Relaxed structures: R-3c PrAlO3(10-11) on P42/mnm TiO2(101)

2 cells of PrAlO3(10-11) on 2 of TiO2(101), with [1-210] along [10-1]; the film is strained by +2.3% and +0.1% in the plane and −0.4% along its normal. The learned potential PET-MAD placed the film on the substrate, for up to three pairs of terminations. DFT then relaxed up to 6 Å on each side of the interface, with the rest of the substrate held and the rest of the film rigid, and the same atoms of each slab alone.

The interface (18 Al, 118 O, 18 Pr and 32 Ti atoms), relaxed in r2SCAN+rVV10:
186
Lattice="0 5.4581 0 -9.175 0 0 0 0 53.76" pbc="T T F"
O -8.214 1.795 7.232
O -3.626 1.795 7.232
O -7.845 4.523 7.233
O -3.257 4.523 7.233
Ti -8.947 0.342 8.037
Ti -4.359 0.342 8.037
Ti -7.109 3.07 8.037
Ti -2.522 3.07 8.037
O -5.978 1.435 8.677
O -1.391 1.435 8.677
O -5.492 4.165 8.678
O -0.904 4.165 8.678
O -8.252 0.213 9.71
O -3.664 0.213 9.71
O -7.805 2.943 9.71
O -3.218 2.943 9.71
Ti -6.774 1.361 10.39
Ti -2.187 1.361 10.39
Ti -4.694 4.089 10.388
Ti -0.107 4.089 10.388
O -5.501 2.569 11.179
O -0.913 2.569 11.179
O -5.969 5.298 11.179
O -1.381 5.298 11.179
O -7.771 1.347 12.147
O -3.183 1.347 12.147
O -8.284 4.076 12.149
O -3.697 4.076 12.149
Ti -4.588 2.554 12.916
Ti 0 2.554 12.916
Ti -6.881 5.283 12.916
Ti -2.294 5.283 12.916
O -5.485 0.998 13.672
O -0.898 0.998 13.672
O -5.983 3.727 13.672
O -1.396 3.727 13.672
O -8.277 2.507 14.645
O -3.689 2.507 14.645
O -7.779 5.237 14.645
O -3.192 5.237 14.645
Ti -4.588 0.952 15.401
Ti 0 0.952 15.401
Ti -6.881 3.681 15.401
Ti -2.294 3.681 15.401
O -5.983 2.125 16.158
O -1.396 2.125 16.158
O -5.485 4.854 16.158
O -0.898 4.854 16.158
O -8.277 0.905 17.131
O -3.689 0.905 17.131
O -7.779 3.634 17.131
O -3.192 3.634 17.131
Ti -6.881 2.078 17.887
Ti -2.294 2.078 17.887
Ti -4.588 4.807 17.887
Ti 0 4.807 17.887
O -5.983 0.522 18.643
O -1.396 0.522 18.643
O -5.485 3.251 18.643
O -0.898 3.251 18.643
O -7.779 2.032 19.616
O -3.192 2.032 19.616
O -8.277 4.761 19.616
O -3.689 4.761 19.616
Ti -6.881 0.476 20.373
Ti -2.294 0.476 20.373
Ti -4.588 3.205 20.373
Ti 0 3.205 20.373
O -0.901 1.683 21.133
O -1.361 4.42 21.091
O -5.588 1.739 21.165
O -5.927 4.468 21.217
O -3.351 0.363 21.988
O -3.666 3.071 22.041
O -8.144 3.126 22.105
O -7.747 0.408 22.203
Ti -4.573 1.587 22.773
Ti -2.315 4.396 22.811
Ti -9.08 1.575 22.902
Ti -6.998 4.268 23.058
O -1.231 2.975 23.491
O -1.116 0.229 23.58
O -5.683 2.968 24.005
O -5.535 0.191 24.121
O -3.413 1.601 24.244
O -3.22 4.171 24.367
O -8.091 4.378 24.52
O -8.526 1.597 24.662
Ti -2.137 2.661 25.065
Ti -0.26 0.028 25.36
Ti -4.9 4.266 25.36
Ti -4.856 1.453 25.619
O -1.342 4.055 26.197
O -4.047 0.11 26.345
O -1.409 1.54 26.429
O -3.789 2.837 26.477
O -6.303 1.504 26.668
Pr -8.246 2.887 26.712
O -6.148 4.164 26.742
O -8.454 5.441 26.906
Al -6.823 0.144 27.827
Al -2.284 2.932 27.774
O -0.678 3.089 28.657
O -3.018 4.279 28.717
Pr -0.836 0.184 28.821
O -7.695 1.572 28.751
Pr -5.315 2.864 28.825
O -5.383 0.394 28.925
O -2.908 1.624 28.921
O -7.471 4.259 28.989
Al -3.806 0.146 29.815
Al -8.388 2.875 29.904
O -0.11 1.444 30.79
O -4.64 4.141 30.802
Pr -6.855 0.183 30.964
O -6.888 2.654 31.014
Pr -2.321 2.929 30.982
O -2.306 5.411 30.976
O -4.484 1.454 31.137
O -9.129 4.171 31.096
Al -0.775 0.187 32.052
Al -5.352 2.903 32.06
O -1.576 1.673 32.937
O -6.163 4.402 32.937
Pr -3.81 0.158 33.143
Pr -8.397 2.887 33.143
O -8.425 0.389 33.169
O -3.838 3.118 33.169
O -6.092 1.67 33.317
O -1.505 4.399 33.317
Al -6.862 0.174 34.223
Al -2.275 2.903 34.223
O -3.04 1.407 35.131
O -7.627 4.136 35.131
Pr -0.743 0.192 35.305
O -0.709 2.689 35.274
Pr -5.33 2.921 35.305
O -5.296 5.418 35.274
O -7.561 1.403 35.509
O -2.974 4.132 35.509
Al -3.791 0.174 36.389
Al -8.379 2.903 36.389
O -4.609 1.673 37.269
O -0.022 4.402 37.269
Pr -6.843 0.158 37.476
O -2.284 0.389 37.501
Pr -2.256 2.887 37.476
O -6.871 3.118 37.501
O -9.126 1.67 37.649
O -4.538 4.399 37.649
Al -0.721 0.174 38.555
Al -5.308 2.903 38.555
O -6.073 1.407 39.464
O -1.486 4.136 39.464
Pr -3.776 0.192 39.637
O -3.742 2.689 39.607
Pr -8.364 2.921 39.637
O -8.33 5.418 39.607
O -1.42 1.403 39.842
O -6.007 4.132 39.842
Al -6.831 0.153 40.747
Al -2.236 2.901 40.744
O -2.993 4.419 41.588
O -7.673 1.599 41.681
Pr -0.677 0.133 41.78
O -5.313 0.362 41.807
Pr -5.351 2.851 41.781
O -0.716 3.052 41.865
O -3.01 1.674 41.999
O -7.567 4.338 41.983
Al -3.787 0.159 42.855
Al -8.349 2.889 43.047
O -4.511 4.103 43.627
Pr -6.787 0.15 44.025
O -0.014 1.428 43.965
O -6.75 2.686 44
Pr -2.259 2.853 44.01
O -2.301 5.444 43.967
O -9.117 4.183 44.193
O -4.559 1.348 44.262
Al -0.757 0.108 44.889
Al -5.213 3.101 44.96
O -5.863 4.582 45.831
O -3.635 3.089 45.933
Pr -3.663 0.072 46.184
O -1.45 0.28 46.433

The strained slab of R-3c PrAlO3(10-11) alone (18 Al, 54 O and 18 Pr atoms), relaxed in r2SCAN+rVV10:
90
Lattice="0 5.4581 0 -9.175 0 0 0 0 33.6" pbc="T T F"
O -1.433 2.86 6.788
Pr -8.367 2.844 7.022
O -8.321 0.442 7.217
O -6.284 4.034 7.383
Al -6.846 0.077 8.209
Al -2.141 3.142 8.301
O -2.932 4.561 8.968
O -7.51 1.95 9.072
Pr -0.627 0.359 9.217
O -5.338 0.557 9.17
Pr -5.308 3.046 9.219
O -0.619 3.283 9.246
O -2.922 1.865 9.276
O -7.619 4.661 9.576
Al -3.732 0.347 10.137
Al -8.305 3.105 10.348
O -9.101 1.566 11.187
O -4.525 4.34 11.163
O -2.208 0.177 11.326
Pr -6.749 0.438 11.405
O -6.788 2.904 11.415
Pr -2.237 3.13 11.401
O -4.44 1.623 11.525
O -9.104 4.285 11.616
Al -0.684 0.367 12.455
Al -5.263 3.119 12.456
O -1.493 1.88 13.343
O -6.08 4.609 13.343
Pr -3.727 0.365 13.55
O -8.342 0.596 13.575
Pr -8.314 3.094 13.55
O -3.755 3.325 13.575
O -6.009 1.877 13.723
O -1.422 4.606 13.723
Al -6.779 0.382 14.63
Al -2.192 3.111 14.63
O -2.957 1.614 15.538
O -7.544 4.343 15.538
O -5.213 0.167 15.681
Pr -0.66 0.399 15.711
O -0.626 2.896 15.681
Pr -5.247 3.128 15.711
O -7.478 1.61 15.916
O -2.891 4.339 15.916
Al -3.708 0.382 16.796
Al -8.296 3.111 16.796
O -4.526 1.88 17.676
O -9.114 4.609 17.676
Pr -6.76 0.365 17.883
O -2.201 0.596 17.908
Pr -2.173 3.094 17.883
O -6.788 3.325 17.908
O -9.043 1.877 18.056
O -4.455 4.606 18.056
Al -0.638 0.382 18.962
Al -5.225 3.111 18.962
O -5.99 1.614 19.871
O -1.403 4.343 19.871
O -8.247 0.167 20.013
Pr -3.693 0.399 20.044
O -3.659 2.896 20.013
Pr -8.281 3.128 20.044
O -1.337 1.61 20.248
O -5.924 4.339 20.248
Al -6.748 0.36 21.154
Al -2.153 3.108 21.151
O -2.91 4.626 21.994
O -7.59 1.806 22.088
Pr -0.595 0.34 22.186
O -5.23 0.57 22.214
Pr -5.269 3.058 22.188
O -0.633 3.259 22.272
O -2.927 1.881 22.406
O -7.484 4.545 22.39
Al -3.704 0.366 23.261
Al -8.266 3.096 23.453
O -4.428 4.31 24.034
O -2.218 0.193 24.374
Pr -6.704 0.357 24.432
O -9.106 1.635 24.372
O -6.667 2.893 24.407
Pr -2.176 3.06 24.416
O -9.034 4.39 24.6
O -4.476 1.555 24.669
Al -0.674 0.316 25.296
Al -5.13 3.308 25.367
O -5.78 4.789 26.238
O -3.553 3.297 26.34
Pr -3.58 0.279 26.591
O -1.367 0.487 26.84
